Relaxed structures from a DFT study of these cases:
- a 2-atom Sn cluster on Ta(110)
- a single Sn adatom on Ta(110)
- a 3-atom Sn cluster on Ta(110)
- a 4-atom Sn cluster on Ta(110)
- a 5-atom Sn cluster on Ta(110)
- a 6-atom Sn cluster on Ta(110)

They can include metastable forms and reference structures, such as a clean host or a free molecule. Learned potentials proposed many of the starting structures, and made any amorphous part.

A slab (Sn3Ta96), relaxed in RPBE with the first 48 atoms held:
99
Lattice="11.5673 -8.1793 0 7.7115 10.9058 0 0 0 25.8483" pbc="T T F"
Ta 7.712 -5.453 2.027
Ta 10.603 -5.452 2.027
Ta 3.856 -2.727 2.027
Ta 6.748 -2.727 2.027
Ta 9.64 -2.727 2.027
Ta 12.531 -2.727 2.027
Ta 0 0 2.027
Ta 2.892 0 2.027
Ta 5.784 0 2.027
Ta 8.676 0 2.027
Ta 11.567 0 2.027
Ta 14.459 0 2.027
Ta 1.928 2.727 2.027
Ta 4.82 2.727 2.027
Ta 7.712 2.727 2.027
Ta 10.603 2.727 2.027
Ta 13.495 2.727 2.027
Ta 16.387 2.727 2.027
Ta 3.856 5.452 2.027
Ta 6.748 5.452 2.027
Ta 9.64 5.452 2.027
Ta 12.531 5.452 2.027
Ta 5.784 8.179 2.027
Ta 8.676 8.179 2.027
Ta 9.64 -6.816 4.388
Ta 5.784 -4.09 4.388
Ta 8.676 -4.09 4.388
Ta 11.567 -4.09 4.388
Ta 1.928 -1.363 4.388
Ta 4.82 -1.363 4.388
Ta 7.712 -1.363 4.388
Ta 10.603 -1.363 4.388
Ta 13.495 -1.363 4.388
Ta 0.964 1.363 4.388
Ta 3.856 1.363 4.388
Ta 6.748 1.363 4.388
Ta 9.64 1.363 4.388
Ta 12.531 1.363 4.388
Ta 15.423 1.363 4.388
Ta 2.892 4.09 4.388
Ta 5.784 4.09 4.388
Ta 8.676 4.09 4.388
Ta 11.567 4.09 4.388
Ta 14.459 4.09 4.388
Ta 4.82 6.816 4.388
Ta 7.712 6.816 4.388
Ta 10.603 6.816 4.388
Ta 6.748 9.542 4.388
Ta 11.566 -8.177 6.732
Ta 7.71 -5.453 6.729
Ta 13.493 -5.452 6.732
Ta 10.599 -5.45 6.724
Ta 3.857 -2.72 6.719
Ta 6.75 -2.728 6.721
Ta 9.639 -2.725 6.73
Ta 12.532 -2.724 6.739
Ta 2.887 0.004 6.721
Ta 5.779 -0.004 6.719
Ta 8.679 -0.011 6.725
Ta 14.463 -0.003 6.743
Ta 4.811 2.734 6.737
Ta 10.621 2.714 6.748
Ta 16.386 2.725 6.739
Ta 3.857 5.455 6.745
Ta 12.543 5.453 6.725
Ta 5.782 8.177 6.745
Ta 8.666 8.185 6.737
Ta 11.577 -0.005 6.75
Ta 7.708 2.72 6.756
Ta 13.503 2.719 6.75
Ta 6.742 5.457 6.756
Ta 9.645 5.458 6.756
Ta 9.644 -6.796 8.985
Ta 5.797 -4.09 8.988
Ta 8.664 -4.081 8.982
Ta 11.55 -4.101 8.985
Ta 14.443 -4.09 8.989
Ta 4.809 -1.356 8.966
Ta 7.716 -1.376 8.988
Ta 10.634 -1.39 8.994
Ta 13.512 -1.372 8.998
Ta 16.38 -1.358 9.008
Ta 1.913 -1.346 8.982
Ta 6.704 1.325 9.019
Ta 9.593 1.306 9.022
Ta 0.968 1.361 8.992
Ta 3.835 1.371 8.982
Ta 12.535 1.36 9.038
Ta 15.437 1.351 8.998
Ta 18.31 1.379 8.989
Ta 5.779 4.078 9.003
Ta 8.689 4.08 9.025
Ta 14.495 4.07 8.994
Ta 11.606 4.153 9.021
Ta 7.721 6.825 9.003
Ta 10.624 6.87 9.02
Sn 10.834 2.564 11.437
Sn 7.79 2.572 11.455
Sn 9.813 5.43 11.455

A slab (Sn3Ta96), relaxed in PBEsol with the first 48 atoms held:
99
Lattice="11.3674 -8.038 0 7.5783 10.7173 0 0 0 25.4016" pbc="T T F"
Ta 7.579 -5.358 1.992
Ta 10.42 -5.358 1.992
Ta 3.789 -2.68 1.992
Ta 6.631 -2.68 1.992
Ta 9.473 -2.68 1.992
Ta 12.314 -2.68 1.992
Ta 0 0 1.992
Ta 2.842 0 1.992
Ta 5.684 0 1.992
Ta 8.526 0 1.992
Ta 11.367 0 1.992
Ta 14.209 0 1.992
Ta 1.895 2.68 1.992
Ta 4.737 2.68 1.992
Ta 7.579 2.68 1.992
Ta 10.42 2.68 1.992
Ta 13.262 2.68 1.992
Ta 16.104 2.68 1.992
Ta 3.789 5.358 1.992
Ta 6.631 5.358 1.992
Ta 9.473 5.358 1.992
Ta 12.314 5.358 1.992
Ta 5.684 8.038 1.992
Ta 8.526 8.038 1.992
Ta 9.473 -6.698 4.312
Ta 5.684 -4.019 4.312
Ta 8.526 -4.019 4.312
Ta 11.367 -4.019 4.312
Ta 1.895 -1.34 4.312
Ta 4.737 -1.34 4.312
Ta 7.579 -1.34 4.312
Ta 10.42 -1.34 4.312
Ta 13.262 -1.34 4.312
Ta 0.947 1.34 4.312
Ta 3.789 1.34 4.312
Ta 6.631 1.34 4.312
Ta 9.473 1.34 4.312
Ta 12.314 1.34 4.312
Ta 15.156 1.34 4.312
Ta 2.842 4.019 4.312
Ta 5.684 4.019 4.312
Ta 8.526 4.019 4.312
Ta 11.367 4.019 4.312
Ta 14.209 4.019 4.312
Ta 4.737 6.698 4.312
Ta 7.579 6.698 4.312
Ta 10.42 6.698 4.312
Ta 6.631 9.378 4.312
Ta 11.365 -8.036 6.615
Ta 7.576 -5.359 6.611
Ta 10.416 -5.356 6.607
Ta 13.259 -5.356 6.615
Ta 3.789 -2.674 6.6
Ta 6.633 -2.681 6.6
Ta 9.472 -2.678 6.611
Ta 12.316 -2.677 6.62
Ta 2.836 0.004 6.602
Ta 5.679 -0.002 6.6
Ta 8.531 -0.01 6.605
Ta 11.379 -0.005 6.633
Ta 14.213 -0.003 6.626
Ta 4.728 2.688 6.619
Ta 7.572 2.672 6.633
Ta 10.441 2.665 6.629
Ta 13.271 2.67 6.633
Ta 16.102 2.677 6.62
Ta 3.791 5.361 6.627
Ta 6.621 5.366 6.637
Ta 9.478 5.367 6.633
Ta 12.326 5.357 6.605
Ta 5.682 8.036 6.627
Ta 8.514 8.044 6.619
Ta 9.475 -6.68 8.836
Ta 5.698 -4.017 8.834
Ta 8.515 -4.011 8.831
Ta 11.351 -4.027 8.836
Ta 14.194 -4.018 8.841
Ta 7.581 -1.353 8.834
Ta 10.448 -1.369 8.846
Ta 1.882 -1.321 8.831
Ta 4.727 -1.333 8.816
Ta 0.949 1.339 8.842
Ta 3.768 1.346 8.831
Ta 17.992 1.354 8.841
Ta 8.536 4.012 8.842
Ta 14.246 4.002 8.846
Ta 13.277 -1.35 8.851
Ta 16.097 -1.334 8.86
Ta 6.583 1.299 8.869
Ta 9.425 1.276 8.866
Ta 12.326 1.332 8.89
Ta 15.171 1.329 8.851
Ta 5.676 4.01 8.859
Ta 11.412 4.085 8.865
Ta 7.583 6.709 8.859
Ta 10.442 6.758 8.869
Sn 10.636 2.527 11.205
Sn 7.662 2.573 11.218
Sn 9.602 5.315 11.218

A slab (Sn4Ta96), relaxed in r2SCAN+rVV10 with the first 48 atoms held:
100
Lattice="11.4114 -8.0691 0 7.6076 10.7588 0 0 0 25.5" pbc="T T F"
Ta 7.608 -5.379 2
Ta 10.46 -5.379 2
Ta 3.804 -2.69 2
Ta 6.657 -2.69 2
Ta 9.51 -2.69 2
Ta 12.362 -2.69 2
Ta 0 0 2
Ta 2.853 0 2
Ta 5.706 0 2
Ta 8.559 0 2
Ta 11.411 0 2
Ta 14.264 0 2
Ta 1.902 2.69 2
Ta 4.755 2.69 2
Ta 7.608 2.69 2
Ta 10.46 2.69 2
Ta 13.313 2.69 2
Ta 16.166 2.69 2
Ta 3.804 5.379 2
Ta 6.657 5.379 2
Ta 9.51 5.379 2
Ta 12.362 5.379 2
Ta 5.706 8.069 2
Ta 8.559 8.069 2
Ta 9.51 -6.724 4.329
Ta 5.706 -4.035 4.329
Ta 8.559 -4.035 4.329
Ta 11.411 -4.035 4.329
Ta 1.902 -1.345 4.329
Ta 4.755 -1.345 4.329
Ta 7.608 -1.345 4.329
Ta 10.46 -1.345 4.329
Ta 13.313 -1.345 4.329
Ta 0.951 1.345 4.329
Ta 3.804 1.345 4.329
Ta 6.657 1.345 4.329
Ta 9.51 1.345 4.329
Ta 12.362 1.345 4.329
Ta 15.215 1.345 4.329
Ta 2.853 4.035 4.329
Ta 5.706 4.035 4.329
Ta 8.559 4.035 4.329
Ta 11.411 4.035 4.329
Ta 14.264 4.035 4.329
Ta 4.755 6.724 4.329
Ta 7.608 6.724 4.329
Ta 10.46 6.724 4.329
Ta 6.657 9.414 4.329
Ta 15.209 -2.688 6.629
Ta 8.572 -0.003 6.637
Ta 11.415 -0.006 6.629
Ta 14.264 0 6.633
Ta 17.114 0.006 6.629
Ta 4.748 2.702 6.636
Ta 7.623 2.711 6.595
Ta 10.473 2.681 6.623
Ta 13.32 2.688 6.629
Ta 6.645 5.388 6.623
Ta 9.495 5.359 6.595
Ta 12.37 5.367 6.637
Ta 8.545 8.071 6.636
Ta 11.413 -8.056 6.665
Ta 7.62 -5.374 6.665
Ta 10.461 -5.38 6.659
Ta 13.302 -5.385 6.665
Ta 6.664 -2.694 6.68
Ta 9.508 -2.703 6.665
Ta 12.356 -2.699 6.655
Ta 2.847 0.004 6.68
Ta 5.713 0.009 6.657
Ta 16.173 2.699 6.655
Ta 11.405 8.059 6.657
Ta 6.751 1.477 8.845
Ta 10.368 6.592 8.845
Ta 9.524 -6.704 8.899
Ta 11.397 -4.056 8.899
Ta 14.244 -4.01 8.872
Ta 10.491 -1.356 8.872
Ta 4.755 -1.345 8.926
Ta 7.641 -1.266 8.928
Ta 13.321 -1.335 8.878
Ta 16.161 -1.341 8.868
Ta 9.556 1.334 8.88
Ta 12.369 1.34 8.869
Ta 15.208 1.334 8.878
Ta 3.868 1.402 8.928
Ta 18.038 1.355 8.872
Ta 8.559 4.035 8.853
Ta 11.437 3.994 8.879
Ta 14.285 4.01 8.872
Ta 5.681 4.074 8.88
Ta 7.562 6.734 8.879
Ta 13.251 6.667 8.928
Ta 9.477 9.335 8.927
Ta 8.516 -4.005 8.954
Ta 0.994 1.314 8.954
Sn 5.871 0.232 11.247
Sn 11.248 7.836 11.248
Sn 6.638 -2.676 11.284
Sn 2.873 -0.014 11.284

A slab (Sn4Ta96), relaxed in r2SCAN+rVV10 with the first 48 atoms held:
100
Lattice="11.4114 -8.0691 0 7.6076 10.7588 0 0 0 25.5" pbc="T T F"
Ta 7.608 -5.379 2
Ta 10.46 -5.379 2
Ta 3.804 -2.69 2
Ta 6.657 -2.69 2
Ta 9.51 -2.69 2
Ta 12.362 -2.69 2
Ta 0 0 2
Ta 2.853 0 2
Ta 5.706 0 2
Ta 8.559 0 2
Ta 11.411 0 2
Ta 14.264 0 2
Ta 1.902 2.69 2
Ta 4.755 2.69 2
Ta 7.608 2.69 2
Ta 10.46 2.69 2
Ta 13.313 2.69 2
Ta 16.166 2.69 2
Ta 3.804 5.379 2
Ta 6.657 5.379 2
Ta 9.51 5.379 2
Ta 12.362 5.379 2
Ta 5.706 8.069 2
Ta 8.559 8.069 2
Ta 9.51 -6.724 4.329
Ta 5.706 -4.035 4.329
Ta 8.559 -4.035 4.329
Ta 11.411 -4.035 4.329
Ta 1.902 -1.345 4.329
Ta 4.755 -1.345 4.329
Ta 7.608 -1.345 4.329
Ta 10.46 -1.345 4.329
Ta 13.313 -1.345 4.329
Ta 0.951 1.345 4.329
Ta 3.804 1.345 4.329
Ta 6.657 1.345 4.329
Ta 9.51 1.345 4.329
Ta 12.362 1.345 4.329
Ta 15.215 1.345 4.329
Ta 2.853 4.035 4.329
Ta 5.706 4.035 4.329
Ta 8.559 4.035 4.329
Ta 11.411 4.035 4.329
Ta 14.264 4.035 4.329
Ta 4.755 6.724 4.329
Ta 7.608 6.724 4.329
Ta 10.46 6.724 4.329
Ta 6.657 9.414 4.329
Ta 10.467 -5.384 6.647
Ta 12.357 -2.694 6.646
Ta 15.211 -2.688 6.635
Ta 8.572 0.004 6.633
Ta 11.407 -0.004 6.636
Ta 14.259 0.004 6.628
Ta 17.114 0.003 6.635
Ta 4.747 2.697 6.648
Ta 7.615 2.708 6.603
Ta 10.468 2.684 6.624
Ta 13.315 2.695 6.636
Ta 16.168 2.696 6.646
Ta 6.648 5.386 6.625
Ta 9.495 5.367 6.603
Ta 12.363 5.366 6.633
Ta 8.549 8.074 6.648
Ta 7.62 -5.386 6.657
Ta 6.678 -2.704 6.673
Ta 9.52 -2.7 6.657
Ta 0.003 0.001 6.655
Ta 2.843 0.007 6.658
Ta 5.703 0.005 6.681
Ta 1.902 2.686 6.655
Ta 11.406 8.07 6.681
Ta 9.538 -6.732 8.887
Ta 12.357 -6.721 8.908
Ta 11.428 -4.059 8.887
Ta 8.551 -4.029 8.928
Ta 14.256 -4.009 8.88
Ta 4.771 -1.355 8.947
Ta 10.499 -1.382 8.894
Ta 13.318 -1.321 8.867
Ta 7.656 -1.245 8.923
Ta 9.551 1.339 8.891
Ta 15.195 1.333 8.867
Ta 18.042 1.344 8.881
Ta 3.804 1.358 8.897
Ta 12.354 1.351 8.872
Ta 6.729 1.478 8.892
Ta 8.544 4.045 8.859
Ta 11.431 3.998 8.891
Ta 14.312 4.011 8.894
Ta 5.677 4.068 8.886
Ta 10.36 6.612 8.892
Ta 13.235 6.646 8.923
Ta 4.759 6.721 8.875
Ta 7.567 6.74 8.886
Ta 9.497 9.41 8.898
Sn 6.908 -2.867 11.183
Sn 5.891 0.149 11.173
Sn 11.331 7.848 11.172
Sn 5.302 -1.732 13.337

A slab (Sn4Ta96), relaxed in RPBE with the first 48 atoms held:
100
Lattice="11.5673 -8.1793 0 7.7115 10.9058 0 0 0 25.8483" pbc="T T F"
Ta 7.712 -5.453 2.027
Ta 10.603 -5.452 2.027
Ta 3.856 -2.727 2.027
Ta 6.748 -2.727 2.027
Ta 9.64 -2.727 2.027
Ta 12.531 -2.727 2.027
Ta 0 0 2.027
Ta 2.892 0 2.027
Ta 5.784 0 2.027
Ta 8.676 0 2.027
Ta 11.567 0 2.027
Ta 14.459 0 2.027
Ta 1.928 2.727 2.027
Ta 4.82 2.727 2.027
Ta 7.712 2.727 2.027
Ta 10.603 2.727 2.027
Ta 13.495 2.727 2.027
Ta 16.387 2.727 2.027
Ta 3.856 5.452 2.027
Ta 6.748 5.452 2.027
Ta 9.64 5.452 2.027
Ta 12.531 5.452 2.027
Ta 5.784 8.179 2.027
Ta 8.676 8.179 2.027
Ta 9.64 -6.816 4.388
Ta 5.784 -4.09 4.388
Ta 8.676 -4.09 4.388
Ta 11.567 -4.09 4.388
Ta 1.928 -1.363 4.388
Ta 4.82 -1.363 4.388
Ta 7.712 -1.363 4.388
Ta 10.603 -1.363 4.388
Ta 13.495 -1.363 4.388
Ta 0.964 1.363 4.388
Ta 3.856 1.363 4.388
Ta 6.748 1.363 4.388
Ta 9.64 1.363 4.388
Ta 12.531 1.363 4.388
Ta 15.423 1.363 4.388
Ta 2.892 4.09 4.388
Ta 5.784 4.09 4.388
Ta 8.676 4.09 4.388
Ta 11.567 4.09 4.388
Ta 14.459 4.09 4.388
Ta 4.82 6.816 4.388
Ta 7.712 6.816 4.388
Ta 10.603 6.816 4.388
Ta 6.748 9.542 4.388
Ta 10.603 -5.453 6.749
Ta 12.524 -2.736 6.747
Ta 15.417 -2.726 6.723
Ta 8.687 -0.002 6.73
Ta 11.569 -0.006 6.723
Ta 14.459 0 6.727
Ta 17.349 0.006 6.723
Ta 4.813 2.737 6.73
Ta 7.724 2.745 6.692
Ta 10.615 2.719 6.717
Ta 13.501 2.726 6.723
Ta 16.394 2.736 6.747
Ta 9.627 5.435 6.692
Ta 12.538 5.443 6.73
Ta 6.736 5.461 6.717
Ta 8.664 8.182 6.73
Ta 11.571 -8.168 6.756
Ta 13.486 -5.459 6.756
Ta 7.721 -5.446 6.756
Ta 6.752 -2.729 6.776
Ta 9.636 -2.737 6.756
Ta 2.888 0.003 6.776
Ta 5.789 0.008 6.753
Ta 11.562 8.171 6.754
Ta 9.655 -6.794 9.005
Ta 11.552 -4.111 9.005
Ta 14.442 -4.072 8.986
Ta 10.625 -1.374 8.986
Ta 13.501 -1.355 8.989
Ta 16.381 -1.359 8.982
Ta 7.734 -1.287 9.047
Ta 3.92 1.41 9.047
Ta 9.678 1.353 8.991
Ta 12.537 1.359 8.982
Ta 15.417 1.355 8.989
Ta 18.293 1.374 8.986
Ta 6.831 1.482 8.972
Ta 5.761 4.123 8.991
Ta 8.675 4.09 8.968
Ta 11.59 4.056 8.991
Ta 14.476 4.073 8.986
Ta 10.519 6.698 8.972
Ta 7.672 6.827 8.991
Ta 13.431 6.77 9.046
Ta 9.617 9.467 9.046
Ta 8.627 -4.055 9.056
Ta 4.82 -1.363 9.065
Ta 1.013 1.329 9.056
Sn 11.399 7.94 11.448
Sn 6.771 -2.743 11.475
Sn 2.871 0.015 11.475
Sn 5.954 0.238 11.45

A slab (Sn4Ta96), relaxed in PBEsol with the first 48 atoms held:
100
Lattice="11.3674 -8.038 0 7.5783 10.7173 0 0 0 25.4016" pbc="T T F"
Ta 7.579 -5.358 1.992
Ta 10.42 -5.358 1.992
Ta 3.789 -2.68 1.992
Ta 6.631 -2.68 1.992
Ta 9.473 -2.68 1.992
Ta 12.314 -2.68 1.992
Ta 0 0 1.992
Ta 2.842 0 1.992
Ta 5.684 0 1.992
Ta 8.526 0 1.992
Ta 11.367 0 1.992
Ta 14.209 0 1.992
Ta 1.895 2.68 1.992
Ta 4.737 2.68 1.992
Ta 7.579 2.68 1.992
Ta 10.42 2.68 1.992
Ta 13.262 2.68 1.992
Ta 16.104 2.68 1.992
Ta 3.789 5.358 1.992
Ta 6.631 5.358 1.992
Ta 9.473 5.358 1.992
Ta 12.314 5.358 1.992
Ta 5.684 8.038 1.992
Ta 8.526 8.038 1.992
Ta 9.473 -6.698 4.312
Ta 5.684 -4.019 4.312
Ta 8.526 -4.019 4.312
Ta 11.367 -4.019 4.312
Ta 1.895 -1.34 4.312
Ta 4.737 -1.34 4.312
Ta 7.579 -1.34 4.312
Ta 10.42 -1.34 4.312
Ta 13.262 -1.34 4.312
Ta 0.947 1.34 4.312
Ta 3.789 1.34 4.312
Ta 6.631 1.34 4.312
Ta 9.473 1.34 4.312
Ta 12.314 1.34 4.312
Ta 15.156 1.34 4.312
Ta 2.842 4.019 4.312
Ta 5.684 4.019 4.312
Ta 8.526 4.019 4.312
Ta 11.367 4.019 4.312
Ta 14.209 4.019 4.312
Ta 4.737 6.698 4.312
Ta 7.579 6.698 4.312
Ta 10.42 6.698 4.312
Ta 6.631 9.378 4.312
Ta 11.369 -8.025 6.64
Ta 7.59 -5.353 6.64
Ta 10.42 -5.359 6.636
Ta 13.25 -5.364 6.64
Ta 9.471 -2.692 6.64
Ta 12.308 -2.688 6.628
Ta 15.149 -2.679 6.605
Ta 5.689 0.008 6.631
Ta 8.537 -0.004 6.609
Ta 11.369 -0.006 6.605
Ta 14.209 0 6.609
Ta 17.049 0.007 6.605
Ta 4.728 2.689 6.609
Ta 7.59 2.696 6.573
Ta 10.431 2.672 6.597
Ta 13.269 2.68 6.605
Ta 16.11 2.689 6.628
Ta 9.461 5.342 6.573
Ta 12.323 5.35 6.609
Ta 6.62 5.366 6.597
Ta 8.514 8.043 6.609
Ta 11.362 8.031 6.632
Ta 6.639 -2.685 6.654
Ta 2.834 0.006 6.654
Ta 14.191 -3.999 8.839
Ta 10.444 -1.35 8.839
Ta 13.267 -1.333 8.841
Ta 16.097 -1.335 8.832
Ta 9.512 1.332 8.836
Ta 12.32 1.336 8.832
Ta 15.152 1.333 8.841
Ta 17.974 1.35 8.838
Ta 6.715 1.459 8.816
Ta 8.525 4.019 8.818
Ta 11.388 3.985 8.836
Ta 14.227 4 8.839
Ta 5.662 4.053 8.836
Ta 10.336 6.58 8.816
Ta 7.539 6.707 8.836
Ta 9.485 -6.68 8.86
Ta 8.484 -3.989 8.911
Ta 11.354 -4.037 8.859
Ta 4.736 -1.339 8.895
Ta 7.607 -1.266 8.89
Ta 0.989 1.31 8.911
Ta 3.849 1.392 8.89
Ta 13.202 6.647 8.89
Ta 9.444 9.305 8.89
Sn 6.642 -2.687 11.248
Sn 2.831 0.008 11.248
Sn 5.835 0.213 11.219
Sn 11.217 7.825 11.218

A slab (Sn4Ta96), relaxed in RPBE with the first 48 atoms held:
100
Lattice="11.5673 -8.1793 0 7.7115 10.9058 0 0 0 25.8483" pbc="T T F"
Ta 7.712 -5.453 2.027
Ta 10.603 -5.452 2.027
Ta 3.856 -2.727 2.027
Ta 6.748 -2.727 2.027
Ta 9.64 -2.727 2.027
Ta 12.531 -2.727 2.027
Ta 0 0 2.027
Ta 2.892 0 2.027
Ta 5.784 0 2.027
Ta 8.676 0 2.027
Ta 11.567 0 2.027
Ta 14.459 0 2.027
Ta 1.928 2.727 2.027
Ta 4.82 2.727 2.027
Ta 7.712 2.727 2.027
Ta 10.603 2.727 2.027
Ta 13.495 2.727 2.027
Ta 16.387 2.727 2.027
Ta 3.856 5.452 2.027
Ta 6.748 5.452 2.027
Ta 9.64 5.452 2.027
Ta 12.531 5.452 2.027
Ta 5.784 8.179 2.027
Ta 8.676 8.179 2.027
Ta 9.64 -6.816 4.388
Ta 5.784 -4.09 4.388
Ta 8.676 -4.09 4.388
Ta 11.567 -4.09 4.388
Ta 1.928 -1.363 4.388
Ta 4.82 -1.363 4.388
Ta 7.712 -1.363 4.388
Ta 10.603 -1.363 4.388
Ta 13.495 -1.363 4.388
Ta 0.964 1.363 4.388
Ta 3.856 1.363 4.388
Ta 6.748 1.363 4.388
Ta 9.64 1.363 4.388
Ta 12.531 1.363 4.388
Ta 15.423 1.363 4.388
Ta 2.892 4.09 4.388
Ta 5.784 4.09 4.388
Ta 8.676 4.09 4.388
Ta 11.567 4.09 4.388
Ta 14.459 4.09 4.388
Ta 4.82 6.816 4.388
Ta 7.712 6.816 4.388
Ta 10.603 6.816 4.388
Ta 6.748 9.542 4.388
Ta 7.723 -5.458 6.75
Ta 10.61 -5.457 6.739
Ta 9.648 -2.736 6.75
Ta 12.527 -2.73 6.739
Ta 15.42 -2.726 6.729
Ta 0.004 0 6.747
Ta 8.688 0.005 6.724
Ta 11.563 -0.004 6.73
Ta 14.455 0.003 6.722
Ta 17.349 0.003 6.729
Ta 1.929 2.723 6.747
Ta 4.812 2.73 6.742
Ta 7.717 2.743 6.701
Ta 10.61 2.722 6.717
Ta 13.498 2.731 6.73
Ta 16.389 2.732 6.739
Ta 9.626 5.442 6.701
Ta 12.531 5.44 6.724
Ta 6.739 5.459 6.719
Ta 8.67 8.185 6.742
Ta 6.767 -2.74 6.767
Ta 2.885 0.005 6.754
Ta 5.785 0.005 6.773
Ta 11.563 8.177 6.773
Ta 9.667 -6.819 8.996
Ta 12.53 -6.815 9.013
Ta 8.662 -4.081 9.038
Ta 11.579 -4.114 8.997
Ta 14.453 -4.07 8.991
Ta 10.635 -1.4 9.002
Ta 7.752 -1.265 9.044
Ta 13.5 -1.342 8.982
Ta 3.859 1.366 9.012
Ta 9.676 1.356 8.996
Ta 12.526 1.367 8.985
Ta 15.405 1.352 8.982
Ta 18.294 1.363 8.991
Ta 6.809 1.479 9.02
Ta 5.759 4.117 8.994
Ta 8.663 4.099 8.973
Ta 11.587 4.057 8.996
Ta 14.504 4.072 9.002
Ta 10.515 6.72 9.02
Ta 13.415 6.746 9.044
Ta 4.822 6.814 8.989
Ta 7.677 6.83 8.994
Ta 9.638 9.539 9.012
Ta 4.845 -1.381 9.065
Sn 7.032 -2.928 11.362
Sn 5.973 0.141 11.368
Sn 11.495 7.956 11.368
Sn 5.419 -1.788 13.582

A slab (Sn4Ta96), relaxed in PBEsol with the first 48 atoms held:
100
Lattice="11.3674 -8.038 0 7.5783 10.7173 0 0 0 25.4016" pbc="T T F"
Ta 7.579 -5.358 1.992
Ta 10.42 -5.358 1.992
Ta 3.789 -2.68 1.992
Ta 6.631 -2.68 1.992
Ta 9.473 -2.68 1.992
Ta 12.314 -2.68 1.992
Ta 0 0 1.992
Ta 2.842 0 1.992
Ta 5.684 0 1.992
Ta 8.526 0 1.992
Ta 11.367 0 1.992
Ta 14.209 0 1.992
Ta 1.895 2.68 1.992
Ta 4.737 2.68 1.992
Ta 7.579 2.68 1.992
Ta 10.42 2.68 1.992
Ta 13.262 2.68 1.992
Ta 16.104 2.68 1.992
Ta 3.789 5.358 1.992
Ta 6.631 5.358 1.992
Ta 9.473 5.358 1.992
Ta 12.314 5.358 1.992
Ta 5.684 8.038 1.992
Ta 8.526 8.038 1.992
Ta 9.473 -6.698 4.312
Ta 5.684 -4.019 4.312
Ta 8.526 -4.019 4.312
Ta 11.367 -4.019 4.312
Ta 1.895 -1.34 4.312
Ta 4.737 -1.34 4.312
Ta 7.579 -1.34 4.312
Ta 10.42 -1.34 4.312
Ta 13.262 -1.34 4.312
Ta 0.947 1.34 4.312
Ta 3.789 1.34 4.312
Ta 6.631 1.34 4.312
Ta 9.473 1.34 4.312
Ta 12.314 1.34 4.312
Ta 15.156 1.34 4.312
Ta 2.842 4.019 4.312
Ta 5.684 4.019 4.312
Ta 8.526 4.019 4.312
Ta 11.367 4.019 4.312
Ta 14.209 4.019 4.312
Ta 4.737 6.698 4.312
Ta 7.579 6.698 4.312
Ta 10.42 6.698 4.312
Ta 6.631 9.378 4.312
Ta 7.592 -5.364 6.633
Ta 10.426 -5.363 6.624
Ta 6.653 -2.695 6.647
Ta 9.483 -2.69 6.633
Ta 12.31 -2.683 6.621
Ta 15.153 -2.679 6.611
Ta 0.003 0.001 6.63
Ta 2.832 0.007 6.634
Ta 5.685 0.008 6.649
Ta 8.537 0.001 6.604
Ta 11.363 -0.004 6.611
Ta 14.205 0.003 6.605
Ta 17.049 0.003 6.611
Ta 1.895 2.677 6.63
Ta 4.726 2.683 6.623
Ta 7.582 2.693 6.581
Ta 10.426 2.675 6.594
Ta 13.264 2.685 6.611
Ta 16.106 2.685 6.621
Ta 12.318 5.348 6.604
Ta 6.622 5.365 6.6
Ta 9.462 5.351 6.581
Ta 8.519 8.047 6.623
Ta 11.36 8.034 6.649
Ta 9.496 -6.703 8.85
Ta 11.38 -4.039 8.85
Ta 14.203 -4 8.843
Ta 13.265 -1.321 8.833
Ta 9.511 1.336 8.836
Ta 12.312 1.342 8.833
Ta 15.14 1.331 8.833
Ta 17.978 1.339 8.843
Ta 5.66 4.045 8.84
Ta 8.513 4.028 8.822
Ta 11.384 3.984 8.835
Ta 4.739 6.697 8.837
Ta 7.547 6.712 8.84
Ta 12.312 -6.696 8.863
Ta 8.518 -4.014 8.889
Ta 4.758 -1.355 8.885
Ta 10.453 -1.373 8.855
Ta 7.622 -1.241 8.889
Ta 3.789 1.345 8.867
Ta 6.696 1.458 8.863
Ta 14.251 3.999 8.855
Ta 10.331 6.597 8.862
Ta 13.183 6.625 8.89
Ta 9.467 9.376 8.867
Sn 6.889 -2.862 11.145
Sn 5.809 0.119 11.137
Sn 11.295 7.883 11.137
Sn 5.316 -1.75 13.333
